Relaxed point defects in ThTiO4 (I41/a)

Each is one defect in a periodic cell, named by the atoms that it adds and removes. Nearby atoms may have rearranged, and its site needn't be the most stable one. Unless it was free, the lattice is the bulk crystal's, which may come from another functional.

One O vacancy (O39Th10Ti10), relaxed in r2SCAN:
59
Lattice="-7.8624 -2.6208 5.7177 -7.8624 -2.6208 -5.7177 2.6208 -7.8624 -5.7177" pbc="T T T"
Ti -5.24 -9.171 -9.957
O -6.098 -7.807 -9.011
O -6.908 -10.465 -8.142
O -3.473 -7.829 -8.105
Ti -7.833 -9.169 -7.178
Ti -2.645 -9.185 -7.175
Th -10.475 -11.785 -7.138
Th -5.243 -6.553 -7.146
O -9.16 -10.011 -6.219
O -3.994 -10.01 -6.242
O -1.271 -8.355 -6.223
O -6.542 -8.33 -6.177
O -11.72 -11.005 -5.18
O -9.215 -7.382 -5.22
O -3.941 -7.407 -5.234
O 1.326 -7.419 -5.233
O -6.507 -5.717 -5.231
O -1.258 -5.73 -5.221
Th -10.474 -9.182 -4.287
Th -5.239 -9.178 -4.288
Ti -7.854 -6.557 -4.296
Ti -2.605 -6.565 -4.286
Th -5.21 -3.933 -4.304
O -8.689 -10.457 -3.343
O -12.248 -7.882 -3.329
O -7.015 -7.885 -3.337
O -1.742 -7.88 -3.324
O -8.671 -5.206 -3.344
O -3.455 -5.23 -3.346
O -6.064 -10.463 -2.371
O -9.637 -7.903 -2.362
O -4.398 -7.899 -2.375
O -11.292 -5.197 -2.371
O -6.062 -5.172 -2.383
O -0.84 -5.201 -2.365
O -4.431 -2.67 -2.406
Ti -5.247 -6.545 -1.455
Th -7.85 -9.182 -1.417
Ti -10.477 -6.557 -1.433
Th -7.869 -3.96 -1.411
Th -2.629 -3.94 -1.427
O -11.812 -7.388 -0.473
O -6.59 -7.355 -0.51
O -14.368 -5.72 -0.454
O -9.138 -5.727 -0.48
O -3.9 -5.747 -0.486
O -1.337 -2.169 -0.482
O -11.801 -4.772 0.474
O -6.576 -4.756 0.498
O -9.132 -3.11 0.485
O -3.908 -3.103 0.475
Th -7.848 -6.555 1.445
Ti -10.474 -3.937 1.433
Ti -5.232 -3.93 1.444
Th -2.602 -1.31 1.417
O -9.654 -5.284 2.378
O -6.056 -2.57 2.372
O -7.019 -5.245 3.35
Ti -7.857 -3.926 4.318
